Relaxed surfaces of Sr4Sm4Ga3AlO16 (P1)

Miller indices refer to the conventional cell with roughly a = 5.7 Å, b = 6.9 Å, c = 9.7 Å, alpha = 90.0°, beta = 90.1°, gamma = 90.6°. A slab's termination, or an adsorbate's site, needn't be the most stable one. Unless it was free, the lattice is the bulk crystal's, which may come from another functional.

A (103) slab (6 Al, 18 Ga, 96 O, 24 Sm and 24 Sr atoms), relaxed in r2SCAN+rVV10 with the first 62 atoms held:
168
Lattice="6.9339 0 0 0.1856 19.75 0 0 0 32.1518" pbc="T T F"
O 5.68 12.108 13.02
O 0.321 2.18 13.136
O 6.432 7.032 13.065
O 3.861 9.004 13.373
O 2.208 18.789 13.433
O 2.885 4.074 13.482
O 4.666 0.385 13.64
O 3.289 14.128 13.64
Sm 1.271 12.825 14.198
Sm 4.712 2.791 14.327
O 6.125 4.614 14.297
O 6.559 14.49 14.381
O 1.238 8.563 14.63
Sr 5.967 9.592 14.632
Ga 6.282 16.306 14.596
Ga 3.348 19.616 14.647
Sr 7.044 19.574 14.6
Sr 3.452 6.316 14.744
Al 6.648 6.287 14.668
Ga 2.754 9.648 14.718
Sr 2.576 16.386 14.672
O 4.797 17.447 14.668
O 3.097 11.461 14.871
Sm 1.228 3.392 15.027
O 2.698 1.631 15.104
Sm 4.753 13.122 15.073
O 1.2 5.849 15.566
O 6.754 11.844 15.687
O 5.615 7.127 15.842
O 6.367 2.051 15.886
O 0.441 16.949 15.957
O 3.796 4.024 16.194
O 2.144 13.809 16.255
O 3.006 18.843 16.303
O 3.224 9.148 16.462
O 4.787 15.155 16.462
Sm 1.206 7.844 17.02
Sm 4.832 17.56 17.149
O 6.246 19.383 17.119
O 6.494 9.51 17.203
Ga 6.217 11.326 17.417
Sr 6.979 14.593 17.422
Al 6.584 1.306 17.49
O 1.173 3.582 17.451
Sr 5.902 4.612 17.453
Ga 2.689 4.667 17.539
Sr 2.511 11.406 17.493
O 4.732 12.467 17.489
Ga 3.284 14.635 17.469
Sr 3.387 1.336 17.565
O 3.032 6.481 17.693
Sm 1.349 18.162 17.849
Sm 4.688 8.141 17.894
O 2.819 16.401 17.926
O 1.135 0.868 18.388
O 6.689 6.863 18.508
O 5.55 2.146 18.663
O 6.488 16.821 18.708
O 0.377 11.969 18.779
O 3.917 18.793 19.016
O 2.079 8.828 19.076
O 2.941 13.863 19.125
O 2.994 14.111 8.033
O 1.761 9.019 8.074
O 4.07 18.445 8.055
O 2.981 4.444 8.234
O 4.573 10.623 8.154
O 6.302 4.544 8.615
O 6.387 14.905 8.684
Sm 1.264 3.21 8.756
Sr 2.542 6.889 8.802
Sm 4.598 12.81 8.767
Sr 6.506 9.547 8.898
Ga 3.006 10.017 8.915
Sr 3.858 16.152 8.95
O 2.639 1.396 9.04
O 1.141 18.092 8.98
Ga 2.779 19.261 8.978
O 4.899 7.561 9.122
Sr 5.976 19.355 9.13
Ga 5.981 6.161 9.343
Al 0.216 16.389 9.271
Sm 1.363 13.515 9.432
Sm 4.473 3.354 9.48
O 2.66 11.699 9.645
O 6.432 1.981 9.853
O 6.472 12.06 10.196
O 1.553 15.753 10.232
O 0.458 6.807 10.32
O 5.905 17.111 10.3
O 2.987 9.068 10.632
O 3.981 13.969 10.7
O 2.122 3.774 10.784
O 3.303 19.046 10.797
O 4.787 5.28 10.852
O 6.223 9.571 11.449
Sm 1.412 17.789 11.501
Sm 4.712 7.843 11.551
O 6.696 19.524 11.608
Ga 6.174 1.57 11.711
O 4.655 2.634 11.848
Ga 3.226 4.833 11.85
Al 6.71 11.283 11.792
Sr 2.466 1.455 11.913
Sr 0.062 4.805 11.947
Sr 3.469 11.38 11.925
O 1.323 13.55 11.876
Sr 6.036 14.548 11.861
Ga 2.801 14.686 11.912
Sm 1.298 8.399 12.156
O 3.244 16.456 12.219
O 2.768 6.567 12.269
Sm 4.854 18.087 12.272
O 1.225 10.811 12.743
O 6.849 16.869 12.94
O 3.187 4.126 19.223
O 4.664 10.181 19.3
Sm 1.175 2.871 19.814
O 6.502 4.511 19.891
O 6.205 14.438 19.946
Sm 4.762 12.564 20.018
Ga 6.131 6.289 20.212
Sr 2.411 6.446 20.235
O 4.653 7.428 20.238
Sr 6.87 9.544 20.208
Sr 3.586 16.125 20.227
Sr 6.041 19.507 20.218
Al 6.727 16.089 20.294
O 1.291 18.384 20.282
Ga 3.203 9.641 20.356
Ga 2.833 19.404 20.422
O 3.021 1.449 20.475
Sm 4.695 3.171 20.621
Sm 1.223 13.108 20.615
O 2.776 11.444 20.768
O 1.311 15.703 21.225
O 6.592 1.896 21.315
O 5.711 17.127 21.326
O 0.356 7.007 21.441
O 6.463 11.824 21.528
O 2.169 3.849 21.833
O 3.918 14.145 21.84
O 4.887 5.206 21.908
O 2.847 8.848 21.998
O 3.078 18.99 22.268
O 5.942 9.296 22.487
Sm 1.063 17.636 22.633
Sm 4.691 7.451 22.703
Ga 2.494 14.816 22.777
Ga 3.466 4.59 22.915
Sr 2.292 1.606 22.97
O 1.396 13.437 23.027
O 6.263 19.511 23.039
Ga 6.057 1.652 23.129
O 4.431 2.759 23.1
Al 6.357 10.904 23.127
Sr 0.185 4.79 23.216
Sr 2.942 11.405 23.289
Sm 4.816 17.73 23.341
Sm 0.973 8.155 23.386
Sr 5.974 14.047 23.375
O 2.703 6.157 23.496
O 2.897 16.428 23.469
O 0.924 10.364 23.888
O 6.523 16.509 23.896
O 5.191 11.872 23.969
O 0.39 2.472 24.082
O 6.292 6.859 24.123

A (011) slab (6 Al, 18 Ga, 96 O, 24 Sm and 24 Sr atoms), relaxed in r2SCAN+rVV10 with the first 72 atoms held:
168
Lattice="11.4493 0 0 -0.0671 11.9566 0 0 0 32.3922" pbc="T T F"
Sr 5.571 8.052 12.792
Sr 11.295 8.052 12.792
O 2.795 8.356 13.023
O 8.519 8.356 13.023
O 1.346 0.941 13.105
O 7.071 0.941 13.105
O 4.142 0.835 13.375
O 9.866 0.835 13.375
O 1.262 5.891 13.372
O 6.987 5.891 13.372
O 4.272 5.954 13.667
O 9.996 5.954 13.667
O 5.654 10.413 13.687
O 11.379 10.413 13.687
Sr 2.627 10.731 13.949
Sr 8.351 10.731 13.949
O 5.567 3.482 14.444
O 11.292 3.482 14.444
Al -0.016 5.252 14.453
Al 5.708 5.252 14.453
Sr 2.822 3.536 14.799
Sr 8.547 3.536 14.799
Sm 5.707 1.084 15.017
Sm 11.431 1.084 15.017
Sm 2.662 7.056 15.063
Sm 8.386 7.056 15.063
Ga 5.521 9.883 15.463
Ga 11.245 9.883 15.463
O 4.215 8.572 15.809
O 9.94 8.572 15.809
O 1.288 8.83 15.814
O 7.013 8.83 15.814
O 0.79 5.66 15.998
O 6.515 5.66 15.998
O 1.676 11.591 16.05
O 7.401 11.591 16.05
O 3.692 5.237 16.307
O 9.416 5.237 16.307
O 4.555 11.254 16.319
O 10.28 11.254 16.319
O 4.155 2.063 16.516
O 9.879 2.063 16.516
O 1.374 2.333 16.604
O 7.098 2.333 16.604
Ga 2.684 1.012 16.905
Ga 8.409 1.012 16.905
Sm 5.495 3.826 17.299
Sm 11.219 3.826 17.299
Sm 2.8 9.817 17.375
Sm 8.525 9.817 17.375
Sr 5.677 7.356 17.542
Sr 11.402 7.356 17.542
Ga 2.774 5.614 17.888
Ga 8.498 5.614 17.888
O 2.658 7.466 17.924
O 8.383 7.466 17.924
Sr 5.559 0.121 18.437
Sr 11.284 0.121 18.437
O 2.783 0.425 18.668
O 8.508 0.425 18.668
O 1.268 4.966 18.75
O 6.992 4.966 18.75
O 4.063 4.86 19.02
O 9.788 4.86 19.02
O 1.184 9.917 19.017
O 6.908 9.917 19.017
O 5.643 2.482 19.332
O 11.368 2.482 19.332
O 4.193 9.979 19.312
O 9.918 9.979 19.312
Sr 2.615 2.8 19.594
Sr 8.34 2.8 19.594
O 3.926 1.827 8.193
O 9.65 1.827 8.193
O -0.006 7.01 8.199
O 5.718 7.01 8.199
Sr 2.475 7.082 8.491
Sr 8.2 7.082 8.491
O 3.123 9.309 8.684
O 8.848 9.309 8.684
O 5.53 11.432 9.132
O 11.255 11.432 9.132
Sr 2.432 11.568 9.072
Sr 8.157 11.568 9.072
Al 5.152 1.179 9.224
Al 10.877 1.179 9.224
Sm 5.249 9.064 9.276
Sm 10.974 9.064 9.276
Sm 2.773 3.149 9.609
Sm 8.498 3.149 9.609
Ga 5.545 5.952 9.703
Ga 11.269 5.952 9.703
O 0.889 1.848 9.963
O 6.613 1.848 9.963
O 1.478 5.095 9.952
O 7.203 5.095 9.952
O 4.402 4.572 10.219
O 10.127 4.572 10.219
O 4.398 7.192 10.584
O 10.123 7.192 10.584
O 3.971 1.254 10.709
O 9.696 1.254 10.709
O 1.497 7.818 10.654
O 7.221 7.818 10.654
Ga 2.714 9.083 11.271
Ga 8.438 9.083 11.271
O 4.469 9.743 11.257
O 10.194 9.743 11.257
O 1.875 10.741 11.318
O 7.599 10.741 11.318
Sm 2.837 5.951 11.735
Sm 8.562 5.951 11.735
Sm 5.559 11.616 11.755
Sm 11.283 11.616 11.755
Sr 0.057 3.331 11.889
Sr 5.782 3.331 11.889
O 2.664 3.347 12.095
O 8.388 3.347 12.095
Ga 2.878 1.508 12.258
Ga 8.602 1.508 12.258
Al 5.65 9.344 20.078
Al 11.374 9.344 20.078
O 5.435 7.588 20.239
O 11.16 7.588 20.239
Sr 2.776 7.493 20.462
Sr 8.501 7.493 20.462
Sm 2.625 11.164 20.643
Sm 8.349 11.164 20.643
Sm 5.596 4.941 20.657
Sm 11.321 4.941 20.657
O 1.513 1.058 21.126
O 7.238 1.058 21.126
Ga 5.529 1.841 21.102
Ga 11.254 1.841 21.102
O 4.552 0.286 21.166
O 10.277 0.286 21.166
O 0.757 9.718 21.637
O 6.481 9.718 21.637
O 4.34 3.138 21.723
O 10.065 3.138 21.723
O 1.495 3.683 21.734
O 7.219 3.683 21.734
O 1.347 6.299 22.229
O 7.072 6.299 22.229
O 4.152 5.874 22.323
O 9.877 5.874 22.323
O 3.53 9.06 22.283
O 9.255 9.06 22.283
Ga 2.57 4.946 22.659
Ga 8.294 4.946 22.659
Sm 5.447 7.777 22.706
Sm 11.172 7.777 22.706
Sm 2.373 1.829 23.061
Sm 8.098 1.829 23.061
Ga 2.111 9.702 23.255
Ga 7.836 9.702 23.255
Sr 5.216 11.345 23.299
Sr 10.941 11.345 23.299
O 2.6 11.459 23.338
O 8.325 11.459 23.338
O 0.257 1.641 23.709
O 5.981 1.641 23.709
Sr 5.296 3.841 23.884
Sr 11.021 3.841 23.884
O 2.805 3.896 24.15
O 8.529 3.896 24.15
O 0.767 9.062 24.244
O 6.492 9.062 24.244

A (10-1) slab (5 Al, 15 Ga, 80 O, 20 Sm and 20 Sr atoms), relaxed in r2SCAN+rVV10 with the first 56 atoms held:
140
Lattice="6.9339 0 0 -0.0736 11.2871 0 0 0 39.5892" pbc="T T F"
Sm 1.086 10.988 15.031
Sm 4.656 5.476 15.188
O 4.62 2.997 15.339
O 0.265 4.294 15.817
O 5.494 9.821 15.766
O 6.311 7.046 15.904
O 6.642 1.204 15.989
O 2.642 6.27 16.336
O 2.985 0.395 16.384
Sr 2.399 3.017 16.4
Ga 6.105 2.942 16.481
Sr 3.331 8.736 16.594
Al 6.528 8.661 16.625
O 1.079 9.565 17.048
O 4.61 4.826 17.604
Ga 3.107 5.84 18.108
Ga 2.642 0.269 18.2
Sr 6.802 5.794 18.151
Sr 5.855 0.184 18.257
O 6.382 2.756 18.3
O 6.004 8.315 18.303
O 3.112 2.02 18.673
O 2.765 7.508 18.855
O 3.675 10.221 18.864
O 1.967 4.639 18.953
O 1.126 0.197 19.286
Sm 1.108 9.064 19.513
Sm 4.576 3.468 19.658
Sm 1.094 2.598 19.968
Sm 4.591 8.373 20.125
O 4.555 5.894 20.276
O 5.503 1.431 20.703
O 0.2 7.191 20.754
O 6.246 9.943 20.841
O 6.577 4.101 20.926
O 2.92 3.292 21.321
Sr 2.334 5.915 21.337
O 2.577 9.168 21.273
Ga 6.041 5.84 21.418
Sr 3.34 0.346 21.531
Al 6.536 0.271 21.562
O 1.088 1.175 21.985
O 4.545 7.723 22.541
Ga 3.042 8.738 23.045
Ga 2.577 3.166 23.137
Sr 6.738 8.692 23.088
Sr 5.79 3.081 23.194
O 6.317 5.653 23.237
O 5.939 11.212 23.24
O 3.047 4.918 23.61
O 3.684 1.831 23.801
O 2.7 10.405 23.792
O 1.902 7.537 23.89
O 1.061 3.095 24.223
Sm 1.116 0.674 24.45
Sm 4.511 6.365 24.595
O 4.519 10.315 7.906
Sr 6.746 11.07 8.139
O 1.109 4.96 8.285
Sr 5.935 5.933 8.516
O 6.322 2.086 8.581
Ga 2.687 5.644 8.561
O 6.5 8.274 8.567
Ga 3.404 0.06 8.717
O 2.915 1.775 8.806
O 4.023 4.586 9.028
O 3.038 7.299 9.086
O 1.909 10.361 9.349
Sm 1.149 2.986 9.577
Sm 4.652 8.886 9.764
Sm 4.749 2.622 10.072
Sm 1.123 8.34 10.155
O 4.562 0.166 10.45
O 6.434 4.229 10.849
O 5.577 6.926 10.897
O 6.473 9.664 11.125
O 0.327 1.424 11.164
O 2.681 3.363 11.362
O 3.043 8.855 11.538
Ga 6.069 0.114 11.593
Sr 2.438 0.184 11.696
Sr 3.477 5.84 11.716
Al 6.609 5.76 11.699
O 1.215 6.577 11.915
O 4.663 1.932 12.664
Ga 3.163 2.948 13.107
Sr 6.88 2.888 13.171
Sr 5.754 8.64 13.345
Ga 2.633 8.652 13.293
O 6.103 5.432 13.361
O 6.332 11.151 13.403
O 2.837 4.578 13.925
O 3.118 10.345 13.879
O 2.075 1.717 13.984
O 3.686 7.293 13.96
O 1.071 8.551 14.266
Sm 1.185 6.159 14.565
Sm 4.642 0.606 14.735
Sm 1.039 5.472 24.88
Sm 4.54 11.263 25.054
O 4.436 8.826 25.321
O 5.463 4.359 25.667
O 6.519 7.052 25.742
O 0.075 10.113 25.655
O 6.258 1.588 25.765
O 2.617 0.74 26.217
O 2.811 6.197 26.249
Sr 2.175 8.738 26.285
Ga 5.98 8.738 26.342
Sr 3.304 3.213 26.5
Al 6.474 3.18 26.535
O 1.04 4.061 26.921
O 4.583 10.693 27.74
Sr 6.856 0.317 27.92
Sr 5.63 5.898 27.889
Ga 3.081 0.314 27.951
Ga 2.358 5.966 28.041
O 6.36 8.481 28.097
O 5.897 2.872 28.178
O 3.53 4.668 28.539
O 2.852 7.682 28.545
O 1.843 10.402 28.691
O 2.826 1.877 28.868
O 0.802 5.881 29.14
Sm 1.135 3.468 29.541
Sm 4.483 8.96 29.527
Sm 1.045 8.493 29.886
Sm 4.496 3.119 30.09
O 5.308 6.945 30.298
O 0.319 1.456 30.409
O 6.338 10.017 30.66
O 6.268 4.334 30.842
Al 6.718 5.994 30.76
O 2.881 9.175 31.049
Sr 2.312 0.208 31.061
Ga 5.98 0.397 31.057
O 2.685 3.952 31.081
O 4.438 1.137 31.376
Sr 3.167 6.242 31.526
O 0.935 6.936 31.609
